Relaxed structures from a DFT study of these cases:
- H2 adsorbed on methylated amorphous SiO2 (a model of SiOCH), with 2.8 Si-CH3 and 1.4 OH per nm², carrying the product of O-H* + Mo(NtBu)2(NMe2)2 → O-Mo(NtBu)2(NMe2)* + HNMe2
- the reaction Mo(NtBu)2(NMe2)* + H2 → MoH(NtBu)2* + HNMe2 on methylated amorphous SiO2 (a model of SiOCH), with 2.8 Si-CH3 and 1.4 OH per nm², carrying the product of O-H* + Mo(NtBu)2(NMe2)2 → O-Mo(NtBu)2(NMe2)* + HNMe2
- the reaction Mo(NtBu)2(NMe2)* + H2 → MoH(NtBu)(NHtBu)(NMe2)* on methylated amorphous SiO2 (a model of SiOCH), with 2.8 Si-CH3 and 1.4 OH per nm², carrying the product of O-H* + Mo(NtBu)2(NMe2)2 → O-Mo(NtBu)2(NMe2)* + HNMe2

They can include metastable forms and reference structures, such as a clean host or a free molecule. Learned potentials proposed many of the starting structures, and made any amorphous part.

A slab (C14H43MoN3O56Si29), relaxed in r2SCAN+rVV10 with the first 34 atoms held:
146
Lattice="12.0481 0 0 -0.1842 12.0409 0 0 0 30" pbc="T T F"
H 6.495 8.504 6
H 1.397 2.37 6.221
H 5.891 4.253 6.189
H 11.44 11.547 6.236
O 0.269 11.59 6.618
O 0.771 2.226 6.933
O 8.161 3.645 7.092
H 10.634 4.226 7.212
Si 6.606 3.958 7.436
Si 6.571 8.685 7.449
Si 0.771 0.764 7.654
O 7.192 10.182 7.744
H 2.94 4.14 7.884
Si 9.444 3.98 8.027
O 5.941 2.668 8.148
O 7.549 7.546 8.092
O 5.076 8.57 8.086
O 2.237 0.405 8.21
O 6.488 5.182 8.481
O 9.145 0.083 8.704
O 11.695 0.874 8.784
O 9.067 5.368 8.81
O 3.884 10.753 8.875
O 9.703 2.679 8.951
Si 7.654 6.183 8.968
Si 7.948 10.878 9
Si 3.326 0.06 9.346
Si 10.2 1.178 9.301
Si 4.285 9.267 9.312
O 8.806 9.659 9.647
O 2.968 8.441 9.835
O 6.863 11.426 10.101
O 5.329 9.28 10.562
O 2.308 11.819 10.685
Si 3.013 4.296 9.33
O 3.012 5.892 9.464
O 4.474 1.163 9.663
Si 5.367 2.515 9.671
O 4.381 3.744 9.991
O 1.799 3.599 10.151
O 7.309 6.463 10.518
Si 2.85 7.021 10.575
O 6.538 2.634 10.809
O 10.324 1.086 10.904
Si 9.202 9.484 11.213
O 1.406 6.79 11.282
O 11.728 3.252 11.55
O 10.68 10.031 11.474
O 4.136 7.028 11.579
Si 1.298 3.312 11.667
O 9.019 7.97 11.722
Si 7.091 11.468 11.713
Si 10.47 2.321 11.941
O 9.044 3.15 11.886
Si 4.968 8.397 11.915
Si 7.577 2.413 12.039
Si 7.676 7.093 11.953
Si 2.006 0.294 12.133
O 7.93 0.848 12.056
O 8.172 10.351 12.096
O 1.973 1.928 12.213
O 0.317 11.832 12.333
O 6.407 7.963 12.517
O 1.687 4.574 12.641
Si 1.158 6.119 12.744
O 5.858 11.273 12.74
Si 11.431 10.608 12.782
O 3.973 9.245 12.862
O 8.004 5.969 13.041
O 11.696 6.13 13.346
O 0.274 9.353 13.277
O 2.74 11.617 13.26
O 10.769 1.805 13.428
O 7.062 2.757 13.54
H 9.218 3.881 13.743
O 1.932 7.168 13.732
Si 3.355 10.278 13.95
O 10.396 11.23 13.878
Si 1.137 8.477 14.331
Si 5.959 11.25 14.404
Si 10.318 0.689 14.516
O 9.181 4.279 14.623
Si 8.51 5.769 14.577
H 7.056 9.117 14.685
H 8.276 10.388 14.71
O 8.752 0.986 14.797
O 6.205 0.728 14.938
Si 7.372 1.853 14.903
Si 11.309 6.477 14.927
O 2.263 9.497 14.874
O 4.532 10.7 14.947
O 9.718 6.806 14.965
C 7.271 10.129 15.032
O 0.068 7.853 15.375
H 6.25 5.444 15.463
C 7.117 6.044 15.742
H 6.821 7.095 15.707
H 11.388 4.186 15.848
O 11.171 0.835 15.855
H 0.897 5.025 15.995
C 11.86 5.144 16.064
H 7.237 10.136 16.123
C 7.268 2.748 16.502
H 6.347 3.325 16.587
H 8.123 3.394 16.677
H 2.6 11.82 16.705
H 7.389 5.809 16.772
H 9.37 8.936 16.919
H 11.039 9.498 16.942
H 11.628 5.426 17.092
H 7.253 1.979 17.279
H 1.713 9.553 17.415
C 10.125 9.445 17.531
Mo 11.067 0.233 17.708
C 2.945 0.024 17.754
H 2.857 1.105 17.876
N 9.661 10.773 17.901
H 3.774 11.76 18.025
H 7.681 10.148 18.215
N 0.42 11.739 18.194
H 10.321 8.831 18.421
C 1.857 9.827 18.46
H 9.678 4.004 18.561
C 1.732 11.346 18.635
C 8.464 10.729 18.717
N 10.384 1.466 18.751
H 11.429 3.939 18.804
H 2.85 9.493 18.77
H 8.092 11.734 18.902
H 1.109 9.314 19.066
C 10.463 3.815 19.295
H 8.664 10.239 19.68
H 8.175 2.383 19.843
C 10.344 2.394 19.853
H 10.38 4.549 20.1
C 1.937 11.718 20.105
H 2.068 0.757 20.24
H 0.396 2.26 20.336
H 2.917 11.375 20.443
C 8.989 2.215 20.55
H 1.171 11.253 20.727
C 11.484 2.122 20.834
H 8.899 1.205 20.953
H 11.435 1.096 21.202
H 8.891 2.927 21.372
H 11.43 2.806 21.684

A slab (C14H45MoN3O56Si29), relaxed in r2SCAN+rVV10 with the first 34 atoms held:
148
Lattice="12.0481 0 0 -0.1842 12.0409 0 0 0 30" pbc="T T F"
H 6.495 8.504 6
H 1.397 2.37 6.221
H 5.891 4.253 6.189
H 11.44 11.547 6.236
O 0.269 11.59 6.618
O 0.771 2.226 6.933
O 8.161 3.645 7.092
H 10.634 4.226 7.212
Si 6.606 3.958 7.436
Si 6.571 8.685 7.449
Si 0.771 0.764 7.654
O 7.192 10.182 7.744
H 2.94 4.14 7.884
Si 9.444 3.98 8.027
O 5.941 2.668 8.148
O 7.549 7.546 8.092
O 5.076 8.57 8.086
O 2.237 0.405 8.21
O 6.488 5.182 8.481
O 9.145 0.083 8.704
O 11.695 0.874 8.784
O 9.067 5.368 8.81
O 3.884 10.753 8.875
O 9.703 2.679 8.951
Si 7.654 6.183 8.968
Si 7.948 10.878 9
Si 3.326 0.06 9.346
Si 10.2 1.178 9.301
Si 4.285 9.267 9.312
O 8.806 9.659 9.647
O 2.968 8.441 9.835
O 6.863 11.426 10.101
O 5.329 9.28 10.562
O 2.308 11.819 10.685
Si 3.014 4.299 9.331
O 3.011 5.894 9.468
O 4.473 1.164 9.663
Si 5.367 2.516 9.67
O 4.382 3.746 9.99
O 1.801 3.603 10.155
O 7.308 6.464 10.517
Si 2.85 7.024 10.581
O 6.536 2.635 10.81
O 10.324 1.085 10.903
Si 9.206 9.482 11.211
O 1.409 6.793 11.293
O 11.727 3.256 11.544
O 10.687 10.023 11.469
O 4.136 7.032 11.584
Si 1.297 3.316 11.67
O 9.021 7.969 11.72
Si 7.095 11.467 11.714
Si 10.47 2.324 11.934
O 9.045 3.154 11.874
Si 4.971 8.4 11.917
Si 7.58 2.415 12.035
Si 7.677 7.093 11.952
Si 2.003 0.297 12.13
O 7.93 0.85 12.054
O 8.179 10.353 12.095
O 1.971 1.931 12.215
O 0.315 11.834 12.328
O 6.411 7.965 12.518
O 1.681 4.575 12.651
O 5.868 11.268 12.748
Si 1.156 6.123 12.756
Si 11.434 10.605 12.777
O 3.98 9.248 12.869
O 8.006 5.967 13.037
O 0.285 9.356 13.273
O 2.738 11.618 13.257
O 10.768 1.808 13.419
O 11.694 6.136 13.358
O 7.074 2.758 13.539
H 9.235 3.886 13.726
O 1.93 7.17 13.748
O 10.396 11.227 13.866
Si 3.355 10.282 13.952
Si 1.135 8.484 14.341
Si 5.965 11.251 14.414
Si 10.332 0.684 14.507
O 9.204 4.282 14.608
Si 8.513 5.763 14.573
H 7.04 9.11 14.733
H 8.269 10.369 14.718
O 8.768 0.98 14.798
O 6.22 0.732 14.938
Si 7.393 1.852 14.898
Si 11.303 6.491 14.937
O 2.266 9.502 14.879
O 4.526 10.721 14.95
O 9.711 6.807 14.972
H 3.169 1.494 15.058
C 7.266 10.127 15.058
H 2.436 3.088 15.308
H 6.249 5.412 15.436
O 0.058 7.869 15.381
H 4.185 2.865 15.512
C 3.207 2.401 15.661
C 7.109 6.015 15.731
H 6.806 7.064 15.703
O 11.2 0.827 15.825
H 11.415 4.194 15.847
H 0.91 5.056 15.984
C 11.873 5.157 16.07
H 7.247 10.151 16.151
C 7.314 2.757 16.491
H 6.398 3.337 16.599
H 8.171 3.406 16.638
H 7.372 5.773 16.761
H 4.004 0.153 16.996
C 2.994 2.07 17.143
H 11.654 5.423 17.106
N 1.693 1.464 17.278
H 7.323 1.996 17.275
H 1.893 10.696 17.287
Mo 0.076 0.868 17.523
C 4.031 1.046 17.62
H 5.033 1.472 17.555
H 0.89 9.286 17.646
H 2.334 4.065 17.678
H 4.076 3.795 17.867
C 3.089 3.341 17.988
C 1.224 10.26 18.023
H 9.998 4.115 18.301
N 0.078 11.121 18.262
H 3.833 0.765 18.656
N 11.194 1.766 18.71
H 10.824 9.593 18.872
H 2.938 3.114 19.044
H 1.781 10.09 18.956
H 8.849 3.001 19.052
H 0.386 4.137 19.1
C 9.731 3.615 19.233
C 11.218 10.549 19.239
H 10.384 11.221 19.427
C 10.896 2.748 19.722
C 0.071 3.619 20.007
H 9.483 4.373 19.98
H 11.74 10.355 20.186
H 1.685 0.299 20.342
H 0.902 3.001 20.351
H 9.612 1.366 20.796
H 11.892 4.36 20.776
H 2.025 0.158 20.989
C 10.483 1.993 20.993
H 11.299 1.357 21.337
H 10.231 2.7 21.787

A slab (C14H45MoN3O56Si29), relaxed in r2SCAN+rVV10 with the first 34 atoms held:
148
Lattice="12.0481 0 0 -0.1842 12.0409 0 0 0 30" pbc="T T F"
H 6.495 8.504 6
H 1.397 2.37 6.221
H 5.891 4.253 6.189
H 11.44 11.547 6.236
O 0.269 11.59 6.618
O 0.771 2.226 6.933
O 8.161 3.645 7.092
H 10.634 4.226 7.212
Si 6.606 3.958 7.436
Si 6.571 8.685 7.449
Si 0.771 0.764 7.654
O 7.192 10.182 7.744
H 2.94 4.14 7.884
Si 9.444 3.98 8.027
O 5.941 2.668 8.148
O 7.549 7.546 8.092
O 5.076 8.57 8.086
O 2.237 0.405 8.21
O 6.488 5.182 8.481
O 9.145 0.083 8.704
O 11.695 0.874 8.784
O 9.067 5.368 8.81
O 3.884 10.753 8.875
O 9.703 2.679 8.951
Si 7.654 6.183 8.968
Si 7.948 10.878 9
Si 3.326 0.06 9.346
Si 10.2 1.178 9.301
Si 4.285 9.267 9.312
O 8.806 9.659 9.647
O 2.968 8.441 9.835
O 6.863 11.426 10.101
O 5.329 9.28 10.562
O 2.308 11.819 10.685
Si 3.015 4.299 9.332
O 3.017 5.894 9.47
O 4.475 1.163 9.663
Si 5.369 2.514 9.672
O 4.383 3.744 9.991
O 1.801 3.605 10.156
O 7.307 6.463 10.517
Si 2.852 7.024 10.581
O 6.537 2.633 10.815
O 10.326 1.083 10.902
Si 9.209 9.478 11.208
O 1.412 6.791 11.292
O 10.695 10.012 11.449
O 11.728 3.255 11.548
O 4.136 7.037 11.587
Si 1.298 3.316 11.671
O 9.022 7.966 11.72
Si 7.099 11.465 11.715
Si 10.472 2.32 11.936
O 9.048 3.151 11.877
Si 4.971 8.404 11.92
Si 7.583 2.412 12.039
Si 7.676 7.093 11.952
Si 2.006 0.297 12.131
O 7.935 0.847 12.053
O 8.185 10.35 12.093
O 1.971 1.931 12.215
O 0.318 11.829 12.325
O 6.411 7.967 12.518
O 1.681 4.574 12.653
Si 1.158 6.123 12.755
Si 11.44 10.593 12.758
O 5.875 11.268 12.754
O 3.986 9.255 12.874
O 8.002 5.966 13.039
O 11.693 6.14 13.35
O 0.292 9.346 13.255
O 2.743 11.626 13.258
O 10.77 1.795 13.418
O 7.084 2.75 13.547
H 9.235 3.887 13.726
O 1.931 7.167 13.75
O 10.385 11.204 13.837
Si 3.356 10.289 13.955
Si 1.137 8.485 14.335
Si 5.969 11.249 14.419
Si 10.337 0.656 14.492
O 9.206 4.283 14.608
Si 8.513 5.763 14.573
H 7.024 9.101 14.744
H 8.267 10.347 14.721
O 8.779 0.961 14.801
O 6.231 0.729 14.949
Si 7.409 1.843 14.904
Si 11.303 6.493 14.929
O 2.265 9.505 14.874
O 9.71 6.809 14.968
O 4.526 10.729 14.955
C 7.262 10.117 15.065
H 3.472 1.659 15.185
H 6.253 5.41 15.447
O 0.054 7.874 15.374
H 2.388 3.032 15.471
C 7.114 6.013 15.737
H 6.812 7.062 15.714
O 11.22 0.766 15.802
H 11.467 4.183 15.791
C 3.249 2.485 15.862
H 4.11 3.157 15.88
H 0.921 5.103 16.013
C 11.877 5.157 16.056
H 7.244 10.144 16.158
C 7.356 2.745 16.503
H 6.473 3.375 16.603
H 8.246 3.347 16.663
H 7.384 5.769 16.765
H 4.332 0.294 17.099
H 11.603 5.382 17.089
N 1.801 1.099 17.191
C 2.953 1.96 17.272
H 7.307 1.979 17.281
Mo 0.18 0.507 17.431
H 1.277 8.923 17.484
H 2.24 10.411 17.499
C 4.125 1.116 17.786
H 5.02 1.735 17.863
H 1.819 3.7 17.878
N 0.197 10.671 17.894
H 10.933 9.04 17.989
C 1.417 9.889 17.98
C 2.673 3.12 18.229
H 3.543 3.779 18.292
H 10.212 10.593 18.437
H 10.216 3.679 18.463
C 11.117 9.989 18.506
N 11.37 1.3 18.735
H 3.893 0.71 18.772
H 1.675 9.693 19.03
H 8.797 1.72 19.226
H 2.448 2.74 19.227
H 11.827 3.922 19.157
C 10.816 3.571 19.369
H 11.313 9.775 19.566
C 10.848 2.103 19.806
C 9.424 1.621 20.113
H 10.384 4.196 20.154
H 1.733 11.86 20.336
H 9.436 0.573 20.414
H 0.703 2.263 20.831
H 8.984 2.212 20.92
H 2.149 11.623 20.905
C 11.732 1.94 21.045
H 11.76 0.895 21.356
H 11.341 2.54 21.871

A slab (C14H43MoN3O56Si29), relaxed in r2SCAN+rVV10 with the first 34 atoms held:
146
Lattice="12.0481 0 0 -0.1842 12.0409 0 0 0 30" pbc="T T F"
H 6.495 8.504 6
H 1.397 2.37 6.221
H 5.891 4.253 6.189
H 11.44 11.547 6.236
O 0.269 11.59 6.618
O 0.771 2.226 6.933
O 8.161 3.645 7.092
H 10.634 4.226 7.212
Si 6.606 3.958 7.436
Si 6.571 8.685 7.449
Si 0.771 0.764 7.654
O 7.192 10.182 7.744
H 2.94 4.14 7.884
Si 9.444 3.98 8.027
O 5.941 2.668 8.148
O 7.549 7.546 8.092
O 5.076 8.57 8.086
O 2.237 0.405 8.21
O 6.488 5.182 8.481
O 9.145 0.083 8.704
O 11.695 0.874 8.784
O 9.067 5.368 8.81
O 3.884 10.753 8.875
O 9.703 2.679 8.951
Si 7.654 6.183 8.968
Si 7.948 10.878 9
Si 3.326 0.06 9.346
Si 10.2 1.178 9.301
Si 4.285 9.267 9.312
O 8.806 9.659 9.647
O 2.968 8.441 9.835
O 6.863 11.426 10.101
O 5.329 9.28 10.562
O 2.308 11.819 10.685
Si 3.014 4.296 9.33
O 3.013 5.892 9.462
O 4.474 1.163 9.662
Si 5.367 2.515 9.671
O 4.381 3.744 9.99
O 1.799 3.6 10.15
O 7.31 6.462 10.518
Si 2.85 7.021 10.575
O 6.537 2.633 10.81
O 10.324 1.087 10.904
Si 9.202 9.485 11.213
O 1.406 6.788 11.28
O 11.727 3.255 11.547
O 10.678 10.036 11.478
O 4.136 7.027 11.578
Si 1.298 3.312 11.667
O 9.02 7.971 11.722
Si 7.091 11.469 11.713
Si 10.469 2.325 11.939
O 9.042 3.152 11.883
Si 4.968 8.396 11.914
Si 7.577 2.413 12.039
Si 7.677 7.093 11.953
Si 2.008 0.295 12.134
O 7.931 0.848 12.055
O 8.171 10.35 12.097
O 1.973 1.929 12.212
O 0.319 11.833 12.337
O 6.407 7.962 12.516
O 1.687 4.573 12.642
Si 1.158 6.119 12.743
O 5.858 11.274 12.741
Si 11.43 10.611 12.786
O 3.972 9.244 12.86
O 8.005 5.97 13.042
O 11.697 6.129 13.348
O 0.27 9.353 13.279
O 2.745 11.619 13.26
O 10.767 1.81 13.426
O 7.061 2.754 13.541
H 9.213 3.88 13.747
O 1.933 7.17 13.729
Si 3.357 10.278 13.949
O 10.4 11.237 13.885
Si 1.137 8.478 14.33
Si 5.963 11.246 14.405
Si 10.32 0.698 14.518
O 9.178 4.28 14.626
Si 8.51 5.771 14.578
H 7.076 9.117 14.653
H 8.282 10.399 14.731
O 8.753 0.989 14.8
O 6.207 0.722 14.943
Si 7.37 1.852 14.905
Si 11.311 6.476 14.929
O 2.263 9.499 14.872
O 4.536 10.693 14.946
O 9.72 6.807 14.966
C 7.274 10.122 15.028
O 0.071 7.851 15.376
H 6.246 5.46 15.461
C 7.118 6.05 15.744
H 6.832 7.104 15.718
O 11.174 0.861 15.853
H 11.382 4.187 15.858
H 0.896 5.019 15.992
C 11.861 5.143 16.066
H 7.221 10.1 16.119
C 7.261 2.751 16.501
H 2.538 11.884 16.544
H 6.342 3.334 16.578
H 8.118 3.394 16.677
H 7.388 5.804 16.772
H 9.491 8.919 16.977
H 11.151 9.505 17.018
H 11.636 5.432 17.095
H 7.237 1.987 17.283
H 1.768 9.633 17.424
C 2.957 0.138 17.566
H 2.858 1.222 17.644
C 10.227 9.454 17.59
Mo 11.103 0.273 17.711
H 3.809 11.902 17.771
N 9.737 10.783 17.918
H 7.756 10.146 18.199
N 0.478 11.832 18.178
C 1.968 9.962 18.443
H 10.412 8.866 18.5
H 9.622 4.023 18.626
C 1.824 11.485 18.551
H 2.983 9.66 18.71
C 8.524 10.738 18.711
N 10.398 1.496 18.754
H 11.383 3.99 18.801
H 8.141 11.741 18.881
H 1.266 9.467 19.118
C 10.44 3.84 19.326
H 8.712 10.257 19.682
H 8.202 2.355 19.928
C 10.37 2.41 19.869
C 2.121 11.937 19.982
H 2.232 0.98 20.066
H 10.374 4.562 20.144
H 0.438 2.306 20.282
H 3.132 11.636 20.265
C 9.042 2.192 20.605
H 1.415 11.486 20.681
C 11.545 2.152 20.811
H 8.985 1.174 20.993
H 11.524 1.124 21.175
H 8.956 2.888 21.442
H 11.508 2.831 21.666

A slab (C14H43MoN3O56Si29), relaxed in r2SCAN+rVV10 with the first 34 atoms held:
146
Lattice="12.0481 0 0 -0.1842 12.0409 0 0 0 30" pbc="T T F"
H 6.495 8.504 6
H 1.397 2.37 6.221
H 5.891 4.253 6.189
H 11.44 11.547 6.236
O 0.269 11.59 6.618
O 0.771 2.226 6.933
O 8.161 3.645 7.092
H 10.634 4.226 7.212
Si 6.606 3.958 7.436
Si 6.571 8.685 7.449
Si 0.771 0.764 7.654
O 7.192 10.182 7.744
H 2.94 4.14 7.884
Si 9.444 3.98 8.027
O 5.941 2.668 8.148
O 7.549 7.546 8.092
O 5.076 8.57 8.086
O 2.237 0.405 8.21
O 6.488 5.182 8.481
O 9.145 0.083 8.704
O 11.695 0.874 8.784
O 9.067 5.368 8.81
O 3.884 10.753 8.875
O 9.703 2.679 8.951
Si 7.654 6.183 8.968
Si 7.948 10.878 9
Si 3.326 0.06 9.346
Si 10.2 1.178 9.301
Si 4.285 9.267 9.312
O 8.806 9.659 9.647
O 2.968 8.441 9.835
O 6.863 11.426 10.101
O 5.329 9.28 10.562
O 2.308 11.819 10.685
Si 3.014 4.299 9.332
O 3.011 5.894 9.469
O 4.473 1.164 9.663
Si 5.367 2.516 9.67
O 4.383 3.746 9.99
O 1.802 3.603 10.156
O 7.308 6.463 10.517
Si 2.85 7.024 10.581
O 6.536 2.634 10.811
O 10.325 1.085 10.903
Si 9.206 9.482 11.211
O 1.41 6.792 11.295
O 11.727 3.258 11.542
O 10.687 10.022 11.469
O 4.136 7.033 11.584
Si 1.297 3.316 11.67
O 9.022 7.968 11.719
Si 7.095 11.467 11.714
Si 10.471 2.325 11.933
O 9.045 3.154 11.874
Si 4.971 8.4 11.918
Si 7.581 2.414 12.036
Si 7.678 7.093 11.952
Si 2.003 0.296 12.13
O 7.932 0.849 12.054
O 8.179 10.351 12.095
O 1.97 1.93 12.215
O 0.315 11.831 12.328
O 6.411 7.965 12.517
O 1.682 4.574 12.652
O 5.868 11.27 12.749
Si 1.157 6.123 12.758
Si 11.434 10.603 12.777
O 3.982 9.249 12.871
O 8.006 5.967 13.038
O 0.283 9.353 13.275
O 2.738 11.617 13.256
O 10.769 1.808 13.417
O 11.695 6.135 13.361
O 7.075 2.756 13.54
H 9.232 3.887 13.725
O 1.93 7.17 13.749
O 10.395 11.226 13.865
Si 3.355 10.282 13.953
Si 1.135 8.483 14.343
Si 5.966 11.251 14.414
Si 10.336 0.685 14.506
O 9.203 4.282 14.607
Si 8.512 5.764 14.573
H 7.042 9.109 14.721
H 8.27 10.369 14.721
O 8.773 0.981 14.801
O 6.226 0.73 14.942
Si 7.397 1.852 14.9
Si 11.303 6.489 14.94
O 2.266 9.502 14.88
O 9.711 6.807 14.973
O 4.526 10.724 14.951
H 3.205 1.455 15.071
C 7.265 10.123 15.055
H 2.429 3.03 15.305
H 6.249 5.411 15.439
O 0.06 7.866 15.386
H 4.182 2.856 15.521
C 3.216 2.366 15.668
C 7.109 6.017 15.731
H 6.805 7.066 15.702
O 11.209 0.831 15.819
H 11.416 4.188 15.836
H 0.906 5.056 15.995
C 11.868 5.151 16.071
H 7.242 10.138 16.148
C 7.319 2.76 16.492
H 6.405 3.345 16.595
H 8.179 3.405 16.642
H 7.374 5.777 16.761
H 4.056 0.147 17.029
H 11.637 5.406 17.108
C 3.001 2.041 17.151
N 1.717 1.403 17.282
H 7.32 2 17.278
H 1.99 10.662 17.368
Mo 0.097 0.813 17.512
C 4.06 1.047 17.643
H 5.051 1.497 17.578
H 0.987 9.227 17.622
H 2.283 4.02 17.667
H 4.032 3.803 17.86
C 3.059 3.322 17.985
C 1.268 10.202 18.038
N 0.092 11.04 18.185
H 10.013 4.04 18.392
H 10.806 9.483 18.632
H 3.862 0.773 18.681
N 11.221 1.688 18.723
H 2.914 3.101 19.042
H 1.744 10.03 19.013
H 8.87 2.896 19.105
C 11.152 10.433 19.058
H 0.393 4.056 19.191
H 10.293 11.089 19.184
C 9.748 3.509 19.307
C 10.918 2.631 19.767
H 11.582 10.22 20.047
C 0.087 3.501 20.079
H 9.496 4.24 20.078
H 0.924 2.877 20.395
H 9.644 1.208 20.797
H 11.906 4.211 20.876
C 10.511 1.834 21.013
H 11.332 1.191 21.333
H 10.257 2.51 21.833

A slab (C12H38MoN2O56Si29), relaxed in r2SCAN+rVV10 with the first 34 atoms held:
138
Lattice="12.0481 0 0 -0.1842 12.0409 0 0 0 30" pbc="T T F"
H 6.495 8.504 6
H 1.397 2.37 6.221
H 5.891 4.253 6.189
H 11.44 11.547 6.236
O 0.269 11.59 6.618
O 0.771 2.226 6.933
O 8.161 3.645 7.092
H 10.634 4.226 7.212
Si 6.606 3.958 7.436
Si 6.571 8.685 7.449
Si 0.771 0.764 7.654
O 7.192 10.182 7.744
H 2.94 4.14 7.884
Si 9.444 3.98 8.027
O 5.941 2.668 8.148
O 7.549 7.546 8.092
O 5.076 8.57 8.086
O 2.237 0.405 8.21
O 6.488 5.182 8.481
O 9.145 0.083 8.704
O 11.695 0.874 8.784
O 9.067 5.368 8.81
O 3.884 10.753 8.875
O 9.703 2.679 8.951
Si 7.654 6.183 8.968
Si 7.948 10.878 9
Si 3.326 0.06 9.346
Si 10.2 1.178 9.301
Si 4.285 9.267 9.312
O 8.806 9.659 9.647
O 2.968 8.441 9.835
O 6.863 11.426 10.101
O 5.329 9.28 10.562
O 2.308 11.819 10.685
Si 3.015 4.299 9.331
O 3.017 5.894 9.468
O 4.474 1.163 9.663
Si 5.367 2.515 9.67
O 4.382 3.744 9.991
O 1.801 3.604 10.155
O 7.306 6.464 10.516
Si 2.852 7.024 10.58
O 6.537 2.635 10.81
O 10.325 1.084 10.903
Si 9.205 9.479 11.21
O 1.41 6.791 11.287
O 11.727 3.255 11.546
O 10.689 10.015 11.463
O 4.135 7.035 11.586
Si 1.298 3.315 11.67
O 9.018 7.967 11.721
Si 7.095 11.467 11.715
Si 10.471 2.323 11.934
O 9.046 3.151 11.88
Si 4.969 8.404 11.92
Si 7.579 2.413 12.036
Si 7.673 7.093 11.952
Si 2.003 0.295 12.131
O 7.934 0.85 12.05
O 8.183 10.354 12.095
O 1.969 1.929 12.215
O 0.312 11.832 12.323
O 6.409 7.968 12.518
O 1.68 4.574 12.65
Si 1.154 6.124 12.75
Si 11.442 10.595 12.768
O 5.87 11.273 12.752
O 3.981 9.254 12.871
O 7.996 5.964 13.036
O 11.687 6.141 13.339
O 0.297 9.352 13.265
O 2.731 11.617 13.261
O 10.772 1.799 13.419
O 7.071 2.754 13.541
H 9.223 3.89 13.704
O 1.929 7.164 13.745
O 10.399 11.213 13.859
Si 3.352 10.282 13.959
Si 1.138 8.479 14.342
Si 5.962 11.253 14.418
Si 10.32 0.666 14.486
O 9.199 4.274 14.591
Si 8.507 5.756 14.569
H 7.022 9.108 14.74
H 8.263 10.354 14.718
O 8.764 0.966 14.785
O 6.219 0.734 14.946
Si 7.394 1.849 14.9
Si 11.299 6.49 14.921
O 2.268 9.495 14.883
H 3.199 1.622 15.023
O 9.706 6.8 14.964
O 4.522 10.728 14.952
C 7.258 10.123 15.062
H 2.547 3.261 15.201
H 4.278 2.96 15.436
H 6.248 5.398 15.443
O 0.05 7.865 15.369
C 3.277 2.549 15.591
C 7.109 6.002 15.735
H 6.804 7.051 15.713
O 11.183 0.788 15.826
H 11.369 4.198 15.833
H 0.902 4.998 15.896
C 11.875 5.142 16.032
H 7.243 10.149 16.154
C 7.355 2.748 16.498
H 6.459 3.356 16.62
H 8.233 3.372 16.639
H 7.379 5.757 16.762
H 3.883 0.288 17.027
C 3.035 2.286 17.082
H 11.716 5.418 17.076
N 1.709 1.747 17.236
H 7.35 1.983 17.28
Mo 0.077 1.21 17.44
H 5.024 1.555 17.495
C 3.996 1.208 17.6
H 2.49 4.334 17.553
H 4.21 3.968 17.758
C 3.199 3.575 17.888
H 10.044 4.48 18.347
H 0.264 11.9 18.408
H 3.793 0.999 18.651
N 11.246 2.108 18.651
H 3.033 3.39 18.949
H 8.924 3.344 19.112
H 0.489 4.452 19.068
C 9.814 3.952 19.274
C 10.993 3.067 19.696
C 0.188 3.913 19.967
H 9.6 4.69 20.05
H 1.015 3.273 20.274
H 9.743 1.644 20.756
H -0.009 4.638 20.76
C 10.617 2.267 20.949
H 11.444 1.621 21.246
H 10.389 2.951 21.77
